Relaxed point defects in In2O3 (Pbcn)

Each is one defect in a periodic cell, named by the atoms that it adds and removes. Nearby atoms may have rearranged, and its site needn't be the most stable one. Unless it was free, the lattice is the bulk crystal's, which may come from another functional.

One O vacancy (In32O47, charge +2), relaxed in r2SCAN:
79
Lattice="0 11.032 0 -7.9747 5.516 -5.6108 -7.9747 5.516 5.6108" pbc="T T T"
O -7.974 16.306 -4.211
O -5.367 10.469 -3.473
O -5.192 4.893 -3.398
O -6.764 7.648 -3.373
O -6.846 13.09 -3.435
In -8.879 6.875 -2.965
In -11.033 9.644 -2.961
In -8.961 12.519 -2.887
In -11.071 15.199 -2.94
In -7.059 15.185 -2.655
In -4.887 6.873 -2.64
In -4.928 12.425 -2.641
In -6.959 9.56 -2.483
O -9.098 8.931 -2.298
O -10.754 11.642 -2.185
O -9.188 14.472 -2.21
O -10.754 17.187 -2.221
O -7.959 11.247 -1.509
O -3.947 3 -1.393
O -7.945 5.76 -1.397
O -11.936 8.522 -1.407
O -4.026 8.516 -1.417
O -11.986 14.038 -1.403
O -5.142 6.107 -0.56
O -5.205 11.615 -0.604
O -13.168 11.671 -0.588
O -6.764 14.365 -0.628
O -13.169 17.158 -0.624
O -14.734 19.988 -0.6
O -6.776 8.88 -0.485
O -14.824 14.446 -0.513
In -1.014 4.044 -0.326
In -3.046 6.909 -0.168
In -8.91 9.665 -0.157
In -0.916 9.669 -0.155
In -3.087 12.388 -0.169
In -8.89 15.199 -0.157
In -11.061 17.937 -0.154
In -11.066 12.451 -0.139
In -12.851 9.683 0.132
In -14.961 18.035 0.077
In -4.909 4.107 0.158
In -7.04 6.861 0.183
In -4.879 9.627 0.196
In -15.044 12.391 0.155
In -7.065 12.387 0.154
In -12.89 15.16 0.152
O -1.211 2.132 0.565
O -1.128 7.575 0.627
O -9.188 7.663 0.562
O -10.762 10.442 0.582
O -2.782 10.408 0.589
O -9.167 13.184 0.562
O -10.783 15.939 0.597
O -2.607 4.953 0.664
O -3.925 8.034 1.414
O -7.975 10.81 1.401
O -11.98 13.573 1.422
O -3.969 13.573 1.38
O -7.973 16.306 1.4
O -12.023 19.066 1.388
O -5.165 4.907 2.205
O -6.761 7.663 2.241
O -5.187 10.44 2.22
O -6.781 13.183 2.24
In -8.908 6.861 2.619
In -11.069 9.627 2.606
In -8.882 12.387 2.647
In -11.04 15.139 2.643
In -4.882 12.451 2.94
In -4.888 6.905 2.956
In -7.04 9.664 2.958
In -7.058 15.198 2.958
O -9.172 8.88 3.287
O -10.742 11.615 3.407
O -9.183 14.366 3.427
O -10.805 17.139 3.362
O -8.004 5.76 4.199
O -7.989 11.247 4.31

One In vacancy (In31O48, charge -3), loosely relaxed in r2SCAN:
79
Lattice="0 11.032 0 -7.9747 5.516 -5.6108 -7.9747 5.516 5.6108" pbc="T T T"
O -7.963 10.791 -4.2
O -8.14 16.141 -4.063
O -5.19 4.873 -3.369
O -5.181 10.435 -3.403
O -6.774 13.158 -3.384
O -6.761 7.746 -3.21
In -8.744 6.889 -3.115
In -11.023 9.612 -3.015
In -8.894 12.388 -2.994
In -10.981 15.177 -2.991
In -4.937 6.904 -2.722
In -4.889 12.426 -2.685
In -7.045 9.691 -2.593
In -7.075 15.157 -2.623
O -10.72 11.614 -2.275
O -10.73 17.188 -2.26
O -9.178 8.873 -2.19
O -9.195 14.324 -2.142
O -4.025 2.987 -1.422
O -8.005 5.752 -1.386
O -11.952 8.524 -1.414
O -4.009 8.505 -1.412
O -7.979 11.285 -1.387
O -11.921 14.066 -1.427
O -14.735 14.501 -0.686
O -5.196 6.137 -0.607
O -12.972 11.618 -0.636
O -5.207 11.614 -0.62
O -6.771 14.393 -0.573
O -13.159 17.149 -0.584
O -14.723 19.867 -0.599
O -6.786 8.92 -0.508
In -3.06 6.914 -0.173
In -8.894 9.658 -0.15
In -0.843 9.771 -0.183
In -11.03 12.415 -0.207
In -8.912 15.186 -0.153
In -11.026 17.943 -0.189
In -0.811 4.031 -0.146
In -3.127 12.423 -0.147
In -4.9 4.162 0.141
In -7.076 6.89 0.139
In -12.909 9.712 0.139
In -15.049 17.905 0.148
In -4.892 9.612 0.181
In -7.046 12.4 0.176
In -12.939 15.078 0.157
O -2.76 4.902 0.539
O -2.82 10.407 0.54
O -9.184 7.666 0.623
O -1.204 7.71 0.578
O -10.714 10.427 0.625
O -9.168 13.176 0.583
O -10.775 15.952 0.581
O -1.426 2.226 0.672
O -3.983 8.018 1.424
O -7.966 10.808 1.41
O -11.904 13.568 1.399
O -4.115 13.566 1.383
O -7.965 16.305 1.372
O -11.978 19.083 1.364
O -5.18 4.93 2.185
O -6.763 7.7 2.166
O -5.172 10.455 2.196
O -6.797 13.177 2.24
In -11.051 9.626 2.639
In -8.927 12.398 2.635
In -11.054 15.167 2.645
In -8.816 6.878 2.723
In -4.968 6.922 3.042
In -7.043 9.695 2.973
In -4.903 12.431 2.991
In -7.046 15.19 2.958
O -9.19 8.887 3.369
O -10.802 11.641 3.372
O -9.206 14.379 3.379
O -10.767 17.17 3.383
O -7.918 5.682 4.144
O -8.041 11.303 4.213

One In vacancy (In31O48, charge -2, atomic moments summing to 0.9 μB), relaxed in r2SCAN:
79
Lattice="0 11.032 0 -7.9747 5.516 -5.6108 -7.9747 5.516 5.6108" pbc="T T T"
O -7.959 10.79 -4.192
O -8.106 16.156 -4.085
O -5.192 4.879 -3.382
O -5.169 10.439 -3.396
O -6.767 13.168 -3.391
O -6.766 7.736 -3.184
In -8.742 6.891 -3.111
In -11.026 9.615 -3.004
In -8.892 12.382 -2.982
In -10.993 15.173 -2.976
In -4.937 6.907 -2.709
In -4.884 12.43 -2.675
In -7.043 9.691 -2.591
In -7.068 15.157 -2.613
O -10.732 11.619 -2.252
O -10.725 17.177 -2.259
O -9.184 8.881 -2.195
O -9.194 14.33 -2.147
O -4.013 2.99 -1.428
O -7.998 5.742 -1.375
O -11.97 8.522 -1.416
O -3.986 8.509 -1.416
O -7.971 11.286 -1.387
O -11.944 14.047 -1.422
O -13.049 11.569 -0.695
O -14.747 14.529 -0.682
O -5.192 6.131 -0.607
O -5.195 11.627 -0.618
O -6.774 14.392 -0.56
O -13.155 17.155 -0.588
O -14.744 19.879 -0.602
O -6.779 8.928 -0.499
In -3.067 6.898 -0.175
In -8.903 9.668 -0.162
In -11.058 12.417 -0.201
In -11.028 17.94 -0.204
In -0.816 4.043 -0.138
In -0.872 9.691 -0.126
In -3.119 12.426 -0.144
In -8.908 15.192 -0.148
In -4.89 4.152 0.138
In -7.067 6.897 0.132
In -4.88 9.624 0.169
In -12.914 9.671 0.155
In -7.049 12.394 0.174
In -12.943 15.093 0.156
In -15.044 17.89 0.15
O -2.763 4.898 0.551
O -9.182 7.67 0.591
O -1.209 7.674 0.591
O -10.747 10.436 0.606
O -2.809 10.41 0.554
O -9.186 13.184 0.595
O -10.768 15.952 0.583
O -1.393 2.208 0.653
O -3.98 8.025 1.412
O -7.985 10.809 1.408
O -11.934 13.563 1.388
O -4.1 13.566 1.387
O -7.972 16.314 1.423
O -11.954 19.074 1.375
O -5.185 4.931 2.173
O -6.783 7.686 2.187
O -5.174 10.445 2.191
O -6.789 13.158 2.234
In -11.053 9.646 2.638
In -8.922 12.413 2.639
In -11.052 15.168 2.635
In -8.853 6.931 2.655
In -6.997 15.149 2.941
In -4.945 6.927 2.993
In -7.047 9.71 2.968
In -4.887 12.415 2.983
O -9.192 8.899 3.371
O -10.794 11.658 3.365
O -9.172 14.437 3.401
O -10.717 17.163 3.397
O -7.94 5.679 4.148
O -8.047 11.321 4.21

One interstitial O atom (In32O49, charge -2), loosely relaxed in r2SCAN:
81
Lattice="0 11.032 0 -7.9747 5.516 -5.6108 -7.9747 5.516 5.6108" pbc="T T T"
O -7.891 10.837 -4.224
O -8.016 16.359 -4.16
O -5.159 4.937 -3.433
O -6.69 7.665 -3.402
O -5.145 10.442 -3.353
O -6.763 13.183 -3.309
In -8.856 6.929 -2.958
In -8.88 12.399 -2.943
In -11.006 15.221 -2.93
In -11.141 9.624 -2.796
In -7.04 15.213 -2.659
In -4.836 6.937 -2.619
In -7.024 9.664 -2.643
In -4.888 12.431 -2.608
O -9.055 8.925 -2.417
O -10.753 11.689 -2.175
O -9.156 14.437 -2.21
O -10.775 17.275 -2.182
O -12.981 19.839 -1.883
O -3.958 3.008 -1.375
O -7.957 5.791 -1.374
O -3.958 8.569 -1.356
O -7.967 11.261 -1.4
O -11.92 14.087 -1.358
O -10.902 9.107 -0.683
O -5.176 6.148 -0.618
O -6.751 8.847 -0.6
O -5.161 11.658 -0.564
O -6.717 14.442 -0.608
O -13.086 11.649 -0.539
O -14.69 14.418 -0.545
O -13.111 17.242 -0.542
O -14.9 19.963 -0.303
In -0.908 4.179 -0.108
In -3.086 6.92 -0.072
In -8.921 9.669 -0.134
In -0.947 9.67 -0.144
In -11.011 12.461 -0.133
In -3.035 12.451 -0.139
In -8.845 15.24 -0.138
In -10.958 18.04 -0.115
In -12.88 9.579 0.117
In -7.058 12.437 0.118
In -4.85 4.161 0.177
In -6.995 6.857 0.241
In -4.934 9.664 0.199
In -14.987 12.392 0.189
In -12.831 15.227 0.197
In -15.048 17.943 0.17
O -1.144 2.148 0.537
O -9.132 13.264 0.518
O -2.783 10.463 0.624
O -10.727 16.014 0.614
O -2.753 4.917 0.691
O -9.05 7.64 0.694
O -1.238 7.673 0.663
O -10.33 10.907 1.123
O -7.739 10.728 1.334
O -3.981 8.104 1.44
O -11.902 13.611 1.441
O -3.952 13.559 1.408
O -7.938 16.275 1.471
O -11.958 19.09 1.473
O -5.22 5.161 2.021
O -6.87 13.139 2.141
O -6.735 7.699 2.288
O -5.128 10.412 2.29
In -8.974 12.284 2.522
In -8.818 6.869 2.706
In -11.036 9.674 2.698
In -10.973 15.168 2.679
In -4.984 12.413 2.924
In -4.864 6.973 3.013
In -7.045 9.676 3.01
In -6.919 15.115 3.024
O -9.152 8.886 3.442
O -9.142 14.345 3.409
O -10.71 17.163 3.437
O -10.776 11.648 3.586
O -7.894 5.724 4.236
O -7.97 11.286 4.192

One interstitial O atom (In32O49, charge -1, atomic moments summing to 0.9 μB), loosely relaxed in r2SCAN:
81
Lattice="0 11.032 0 -7.9747 5.516 -5.6108 -7.9747 5.516 5.6108" pbc="T T T"
O -7.902 10.839 -4.214
O -7.995 16.35 -4.168
O -5.17 4.937 -3.378
O -6.705 7.676 -3.389
O -5.147 10.448 -3.354
O -6.758 13.204 -3.34
In -8.856 6.928 -2.952
In -11.091 9.653 -2.881
In -8.871 12.41 -2.948
In -11.001 15.199 -2.931
In -4.848 6.941 -2.616
In -7.021 9.677 -2.638
In -4.895 12.437 -2.601
In -7.054 15.215 -2.632
O -9.067 8.932 -2.352
O -10.744 11.685 -2.186
O -9.155 14.428 -2.188
O -10.769 17.256 -2.179
O -12.821 19.759 -1.783
O -3.963 3.009 -1.374
O -7.965 5.79 -1.371
O -3.952 8.558 -1.363
O -7.957 11.279 -1.396
O -11.927 14.074 -1.362
O -11.024 9.069 -0.742
O -5.169 6.156 -0.592
O -6.751 8.875 -0.586
O -5.16 11.66 -0.552
O -14.702 14.419 -0.553
O -6.729 14.433 -0.59
O -13.113 17.213 -0.552
O -13.104 11.648 -0.541
O -14.867 19.968 -0.406
In -8.909 9.683 -0.154
In -0.892 4.181 -0.116
In -3.062 6.927 -0.1
In -0.939 9.683 -0.147
In -11.012 12.465 -0.136
In -3.03 12.455 -0.144
In -8.843 15.228 -0.12
In -10.997 17.995 -0.101
In -7.05 12.434 0.145
In -4.864 4.161 0.172
In -7.015 6.885 0.215
In -12.914 9.632 0.208
In -4.908 9.658 0.191
In -14.998 12.408 0.19
In -12.843 15.207 0.199
In -15.029 17.945 0.169
O -1.151 2.162 0.568
O -2.753 4.925 0.647
O -1.213 7.685 0.645
O -2.777 10.467 0.629
O -9.133 13.242 0.566
O -10.725 15.989 0.62
O -9.094 7.673 0.661
O -10.443 10.769 0.984
O -3.963 8.085 1.434
O -7.81 10.78 1.375
O -11.913 13.602 1.438
O -3.944 13.568 1.41
O -7.928 16.304 1.459
O -11.97 19.094 1.467
O -5.194 5.079 2.097
O -6.805 13.184 2.188
O -6.738 7.696 2.268
O -5.139 10.388 2.27
In -8.935 12.335 2.573
In -8.831 6.879 2.689
In -11.024 9.667 2.706
In -10.986 15.174 2.677
In -4.937 12.369 2.904
In -4.869 6.965 3.002
In -7.05 9.674 3
In -6.937 15.155 3.031
O -9.148 8.886 3.442
O -9.14 14.373 3.405
O -10.717 17.171 3.429
O -10.755 11.659 3.523
O -7.911 5.749 4.236
O -7.958 11.292 4.203

One interstitial In atom (In33O48, charge +3), loosely relaxed in r2SCAN:
81
Lattice="0 11.032 0 -7.9747 5.516 -5.6108 -7.9747 5.516 5.6108" pbc="T T T"
O -8.309 10.954 -4.491
O -7.93 16.386 -4.235
In -7.771 9.126 -4.035
O -5.254 10.486 -3.536
O -5.186 4.871 -3.437
O -6.794 13.137 -3.441
O -6.721 7.769 -2.965
In -11.1 9.592 -2.987
In -8.883 12.356 -2.964
In -8.938 6.726 -2.892
In -10.98 15.103 -2.842
In -4.898 12.476 -2.689
In -7.045 15.136 -2.681
In -4.843 6.806 -2.649
O -9.202 8.797 -2.346
O -10.729 11.571 -2.205
O -9.117 14.352 -2.233
O -10.781 17.094 -2.172
In -6.183 9.734 -1.884
O -7.868 11.106 -1.501
O -3.929 2.994 -1.42
O -7.932 5.666 -1.388
O -11.967 8.463 -1.431
O -4.16 8.647 -1.405
O -11.939 13.94 -1.374
O -5.233 11.474 -0.677
In -1.4 4.446 -0.614
O -5.183 6.127 -0.601
O -13.171 11.584 -0.608
O -6.744 14.308 -0.643
O -13.171 17.145 -0.585
O -14.784 19.916 -0.615
O -14.735 14.35 -0.367
In -8.905 9.623 -0.239
In -0.948 9.638 -0.162
In -11.049 12.376 -0.156
In -3.036 12.424 -0.191
In -8.861 15.126 -0.17
In -11.061 17.903 -0.172
In -3.147 6.97 -0.131
O -6.716 8.871 -0.112
In -15.066 12.27 -0.046
In -12.898 9.593 0.093
In -7.081 12.344 0.129
In -12.797 15.148 0.1
In -15.045 17.921 0.089
In -4.954 4.084 0.15
In -7.043 6.811 0.2
O -1.149 2.277 0.546
O -9.176 7.625 0.516
In -4.757 9.664 0.469
O -10.771 10.379 0.527
O -9.169 13.135 0.522
O -2.966 4.942 0.614
O -1.264 7.707 0.553
O -10.743 15.9 0.576
O -2.742 10.485 0.69
O -11.986 19.047 1.345
O -8.015 10.778 1.354
O -4.007 13.478 1.358
O -7.983 16.264 1.386
O -3.928 8.019 1.501
O -11.94 13.5 1.451
O -5.224 4.858 2.213
O -6.778 13.156 2.171
O -6.793 7.57 2.374
O -5.178 10.379 2.392
In -11.091 9.591 2.5
In -8.947 6.822 2.566
In -8.881 12.377 2.576
In -11.005 15.128 2.609
In -7.094 9.601 2.905
In -7.092 15.127 2.94
In -4.878 6.829 2.972
In -4.931 12.413 2.971
O -9.205 8.849 3.244
O -9.218 14.32 3.376
O -10.811 17.134 3.369
O -10.687 11.52 3.508
O -7.914 11.229 4.095
O -8.118 5.667 4.154

One interstitial In atom (In33O48, charge +1), loosely relaxed in r2SCAN:
81
Lattice="0 11.032 0 -7.9747 5.516 -5.6108 -7.9747 5.516 5.6108" pbc="T T T"
O -8.023 10.831 -4.284
O -7.976 16.31 -4.192
O -6.913 7.849 -3.551
O -5.186 4.589 -3.425
O -5.193 10.389 -3.433
O -6.787 13.14 -3.432
In -8.879 12.426 -3.094
In -8.924 6.905 -3.021
In -11.032 9.619 -3.014
In -11.04 15.164 -3.013
In -7.138 9.822 -2.704
In -4.91 12.392 -2.692
In -7.09 15.137 -2.661
O -10.741 11.646 -2.357
O -9.18 8.907 -2.207
O -9.206 14.367 -2.16
O -10.722 17.135 -2.246
In -5.735 7.288 -1.924
O -11.989 14.028 -1.495
O -4.015 2.931 -1.392
O -7.808 5.902 -1.429
O -11.879 8.481 -1.424
O -3.99 8.497 -1.42
O -8.052 11.311 -1.412
O -6.71 8.779 -0.664
O -5.217 11.598 -0.636
O -14.736 14.418 -0.602
O -6.769 14.425 -0.606
O -13.142 17.169 -0.622
O -14.758 19.869 -0.616
In -10.672 12.637 -0.522
O -13.123 11.638 -0.412
O -5.234 6.133 -0.258
In -0.925 4.135 -0.188
In -3.071 6.886 -0.221
In -8.931 9.686 -0.173
In -0.919 9.659 -0.168
In -3.104 12.404 -0.164
In -8.829 15.238 -0.165
In -10.977 17.919 -0.206
In -12.889 9.502 0.078
In -15.081 12.417 0.094
In -7.016 12.396 0.146
In -12.863 15.182 0.1
In -15.029 17.888 0.097
In -4.907 4.087 0.184
In -4.863 9.657 0.173
In -7.165 6.869 0.43
O -1.237 2.137 0.533
O -2.802 4.887 0.541
O -1.211 7.67 0.524
O -10.703 15.981 0.537
O -2.779 10.428 0.569
O -10.794 10.593 0.59
O -9.025 13.22 0.591
O -9.168 7.725 0.658
O -11.669 13.709 1.164
O -3.968 8.04 1.377
O -7.938 10.744 1.355
O -3.995 13.534 1.399
O -11.89 18.999 1.365
O -8.038 16.286 1.478
In -12.226 11.872 1.735
O -5.176 10.431 2.194
O -6.75 13.149 2.208
O -5.189 4.865 2.31
O -6.781 7.638 2.353
In -8.851 12.363 2.621
In -11.023 15.151 2.626
In -8.941 6.838 2.74
In -10.975 9.438 2.67
In -4.882 6.878 2.947
In -7.025 9.67 2.966
In -4.888 12.411 2.958
In -7.068 15.123 2.97
O -10.721 11.522 3.32
O -9.13 8.831 3.414
O -9.18 14.353 3.385
O -10.793 17.121 3.402
O -7.969 5.698 4.22
O -7.97 11.242 4.174

One interstitial In atom (In33O48, charge +2, atomic moments summing to 0.8 μB), loosely relaxed in r2SCAN:
81
Lattice="0 11.032 0 -7.9747 5.516 -5.6108 -7.9747 5.516 5.6108" pbc="T T T"
O -7.993 10.818 -4.278
O -7.977 16.31 -4.189
O -6.773 7.799 -3.562
O -5.198 4.716 -3.358
O -5.181 10.397 -3.43
O -6.781 13.153 -3.437
In -8.865 12.406 -3.098
In -8.925 6.893 -3.03
In -11.017 9.612 -3.02
In -11.055 15.162 -3.021
In -7.105 9.798 -2.705
In -4.91 12.401 -2.686
In -7.098 15.124 -2.663
O -10.736 11.638 -2.372
O -9.141 8.889 -2.233
O -9.214 14.356 -2.152
O -10.713 17.124 -2.234
In -5.769 7.197 -1.888
O -4.045 8.444 -1.457
O -11.994 14.019 -1.5
O -4.021 2.935 -1.39
O -7.774 5.921 -1.437
O -11.866 8.487 -1.426
O -8.049 11.303 -1.412
O -6.723 8.764 -0.663
O -5.219 11.591 -0.638
In -10.637 12.651 -0.55
O -14.738 14.421 -0.593
O -6.78 14.427 -0.607
O -13.14 17.174 -0.618
O -14.757 19.88 -0.607
O -13.124 11.639 -0.413
In -0.918 4.137 -0.185
O -5.234 6.128 -0.23
In -3.067 6.879 -0.222
In -8.928 9.682 -0.18
In -0.915 9.65 -0.165
In -3.102 12.396 -0.165
In -8.841 15.239 -0.152
In -11 17.931 -0.19
In -12.89 9.514 0.074
In -15.092 12.418 0.069
In -12.862 15.183 0.098
In -15.03 17.891 0.09
In -4.911 4.076 0.189
In -4.868 9.646 0.16
In -7.017 12.393 0.151
O -1.222 2.136 0.543
O -2.797 4.882 0.532
In -7.172 6.877 0.465
O -1.209 7.661 0.527
O -10.71 15.995 0.545
O -2.783 10.412 0.552
O -10.798 10.597 0.581
O -9.023 13.225 0.598
O -9.185 7.731 0.664
O -11.648 13.723 1.151
O -3.974 8.037 1.363
O -7.946 10.745 1.356
O -3.981 13.529 1.398
O -11.921 19.054 1.373
O -8.053 16.29 1.482
In -12.22 11.919 1.675
O -5.179 10.43 2.189
O -6.747 13.15 2.213
O -5.191 4.855 2.308
O -6.785 7.635 2.382
In -8.858 12.368 2.618
In -11.031 15.15 2.634
In -8.952 6.848 2.744
In -10.984 9.471 2.688
In -4.875 6.868 2.938
In -7.029 9.675 2.971
In -4.882 12.409 2.955
In -7.078 15.12 2.968
O -10.761 11.552 3.299
O -9.139 8.841 3.415
O -9.199 14.346 3.399
O -10.803 17.126 3.399
O -7.981 5.691 4.216
O -7.986 11.247 4.174

O in place of one In atom (In31O49, charge +1, atomic moments summing to 1.7 μB), loosely relaxed in r2SCAN:
80
Lattice="0 11.032 0 -7.9747 5.516 -5.6108 -7.9747 5.516 5.6108" pbc="T T T"
O -7.962 10.776 -4.191
O -8.071 16.153 -4.116
O -5.206 4.895 -3.408
O -5.15 10.433 -3.378
O -6.751 13.177 -3.386
O -6.775 7.73 -3.199
In -8.772 6.929 -3.076
In -11.055 9.605 -2.971
In -8.913 12.376 -2.988
In -11.042 15.18 -2.943
In -4.94 6.923 -2.696
In -7.041 9.693 -2.587
In -4.87 12.423 -2.649
In -7.026 15.143 -2.568
O -9.204 8.902 -2.2
O -10.819 11.635 -2.192
O -9.202 14.357 -2.184
O -10.727 17.178 -2.247
O -3.997 3.001 -1.42
O -7.981 5.742 -1.395
O -12.007 8.515 -1.392
O -3.954 8.51 -1.428
O -8.011 11.307 -1.387
O -12.019 13.974 -1.402
O -13.546 11.553 -0.738
O -5.188 6.133 -0.601
O -5.178 11.64 -0.604
O -14.761 14.587 -0.646
O -13.152 17.132 -0.576
O -14.77 19.904 -0.587
O -6.778 8.952 -0.503
O -6.771 14.405 -0.53
O -14.857 11.954 -0.403
In -3.077 6.891 -0.194
In -8.952 9.687 -0.186
In -10.921 12.501 -0.19
In -11.02 17.928 -0.205
In -0.925 4.066 -0.109
In -0.934 9.604 -0.13
In -3.094 12.433 -0.132
In -8.86 15.231 -0.132
In -7.062 6.923 0.117
In -4.864 9.641 0.139
In -4.882 4.146 0.151
In -12.914 9.559 0.224
In -7.043 12.392 0.171
In -12.868 15.13 0.202
In -15.021 17.877 0.183
O -10.869 10.486 0.534
O -1.332 2.175 0.631
O -2.791 4.919 0.598
O -1.197 7.617 0.576
O -9.176 7.687 0.562
O -2.773 10.417 0.59
O -9.135 13.244 0.642
O -10.745 15.938 0.586
O -3.939 8.061 1.378
O -8.059 10.822 1.388
O -11.937 13.532 1.365
O -4.079 13.568 1.405
O -11.906 19.049 1.408
O -7.968 16.344 1.483
O -5.187 4.931 2.212
O -6.784 7.683 2.211
O -5.187 10.42 2.199
O -6.786 13.119 2.253
In -8.894 6.949 2.604
In -11.048 9.662 2.643
In -11.02 15.168 2.641
In -8.888 12.415 2.676
In -4.889 6.942 2.865
In -7.085 9.696 2.877
In -6.991 15.111 2.933
In -4.883 12.395 2.979
O -9.178 8.903 3.375
O -10.758 11.656 3.366
O -9.118 14.466 3.424
O -10.657 17.141 3.432
O -7.977 11.23 4.232
O -7.795 5.823 4.301

O in place of one In atom (In31O49, charge -1), loosely relaxed in r2SCAN:
80
Lattice="0 11.032 0 -7.9747 5.516 -5.6108 -7.9747 5.516 5.6108" pbc="T T T"
O -7.963 10.784 -4.167
O -8.353 16.023 -3.951
O -5.24 4.888 -3.42
O -5.161 10.432 -3.39
O -6.766 13.166 -3.386
O -6.777 7.723 -3.194
In -8.753 6.893 -3.1
In -11.035 9.595 -3.008
In -8.918 12.355 -2.985
In -10.927 15.179 -2.992
In -4.94 6.912 -2.718
In -4.879 12.426 -2.669
In -7.042 9.683 -2.58
In -7.085 15.137 -2.59
O -9.196 8.883 -2.194
O -10.819 11.61 -2.21
O -10.733 17.176 -2.249
O -9.252 14.233 -2.027
O -4.011 3.001 -1.437
O -7.991 5.744 -1.356
O -11.989 8.527 -1.412
O -3.983 8.504 -1.445
O -8.023 11.295 -1.367
O -11.987 13.998 -1.438
O -13.497 11.474 -0.841
O -14.744 14.598 -0.688
O -5.186 6.135 -0.606
O -5.205 11.643 -0.629
O -13.146 17.174 -0.572
O -14.768 19.899 -0.576
O -6.778 8.944 -0.507
O -6.77 14.4 -0.541
O -14.813 11.879 -0.408
In -3.064 6.882 -0.204
In -8.94 9.679 -0.163
In -3.11 12.439 -0.153
In -10.899 12.536 -0.236
In -11.022 17.927 -0.205
In -0.811 4.042 -0.128
In -0.914 9.649 -0.121
In -8.862 15.228 -0.102
In -4.883 4.15 0.136
In -7.061 6.919 0.129
In -4.874 9.64 0.148
In -12.941 15.108 0.15
In -12.906 9.593 0.193
In -7.047 12.392 0.183
In -15.044 17.882 0.165
O -2.843 10.418 0.516
O -10.848 10.508 0.533
O -1.366 2.187 0.641
O -2.76 4.897 0.562
O -1.218 7.642 0.604
O -9.185 7.682 0.581
O -10.761 15.935 0.581
O -9.131 13.237 0.675
O -11.948 13.53 1.334
O -3.928 8.053 1.37
O -8.03 10.812 1.408
O -4.09 13.562 1.388
O -11.918 19.07 1.393
O -7.965 16.339 1.492
O -5.182 4.939 2.17
O -6.781 7.702 2.181
O -5.17 10.432 2.185
O -6.773 13.14 2.253
In -8.853 6.952 2.648
In -11.051 9.662 2.635
In -11.045 15.168 2.626
In -8.908 12.431 2.678
In -4.904 6.968 2.879
In -7.051 9.732 2.96
In -4.876 12.392 2.977
In -6.977 15.124 2.952
O -10.802 11.657 3.343
O -9.192 8.908 3.367
O -9.148 14.473 3.422
O -10.676 17.158 3.402
O -8.059 11.331 4.23
O -7.82 5.766 4.287

O in place of one In atom (In31O49, charge -3), loosely relaxed in r2SCAN:
80
Lattice="0 11.032 0 -7.9747 5.516 -5.6108 -7.9747 5.516 5.6108" pbc="T T T"
O -7.931 10.777 -4.182
O -8.474 15.961 -3.824
O -5.235 4.891 -3.396
O -5.164 10.433 -3.403
O -6.76 13.167 -3.387
O -6.759 7.702 -3.192
In -8.729 6.882 -3.051
In -10.948 9.547 -3.069
In -8.873 12.339 -2.972
In -10.864 15.173 -2.984
In -4.907 6.909 -2.728
In -4.874 12.43 -2.672
In -7.017 9.675 -2.58
In -7.063 15.136 -2.577
O -10.686 11.556 -2.281
O -10.729 17.178 -2.22
O -9.141 8.876 -2.117
O -9.21 14.2 -1.996
O -3.986 3 -1.431
O -11.955 8.531 -1.442
O -3.974 8.508 -1.404
O -7.93 11.288 -1.365
O -11.925 14.083 -1.441
O -7.968 5.739 -1.349
O -14.726 14.547 -0.671
O -5.171 6.127 -0.626
O -12.896 11.625 -0.639
O -5.174 11.629 -0.639
O -13.157 17.176 -0.573
O -14.759 19.957 -0.563
O -6.744 8.934 -0.523
O -6.744 14.379 -0.55
In -3.077 6.899 -0.156
In -10.982 12.437 -0.236
In -3.043 12.436 -0.161
In -11.032 17.956 -0.195
In -0.783 4.044 -0.134
In -8.872 9.683 -0.138
In -0.906 9.66 -0.096
In -8.896 15.187 -0.117
In -4.876 4.158 0.148
In -7.029 6.903 0.124
In -12.868 9.72 0.122
In -12.907 15.098 0.148
In -4.873 9.624 0.21
In -7.004 12.389 0.196
In -15.029 17.918 0.158
O -2.757 4.907 0.522
O -2.87 10.429 0.543
O -1.194 7.65 0.6
O -9.178 7.675 0.588
O -10.757 15.971 0.596
O -10.699 10.434 0.65
O -9.159 13.18 0.652
O -1.565 2.431 0.933
O -3.929 8.027 1.445
O -7.956 10.813 1.425
O -4.165 13.537 1.35
O -11.9 13.582 1.391
O -7.957 16.308 1.385
O -11.966 19.093 1.366
O -6.71 7.778 2.075
O -5.174 4.943 2.17
O -5.174 10.463 2.202
O -6.792 13.154 2.272
In -8.863 6.933 2.6
In -11.038 9.647 2.64
In -8.914 12.425 2.665
In -11.046 15.176 2.651
In -7.001 15.151 2.928
In -4.974 6.927 3.037
In -7.019 9.714 2.974
In -4.868 12.406 2.983
O -10.729 17.189 3.349
O -9.177 8.884 3.398
O -10.787 11.656 3.369
O -9.149 14.474 3.42
O -7.462 6.002 3.851
O -8.038 11.334 4.228
O -8.371 6.117 5.016
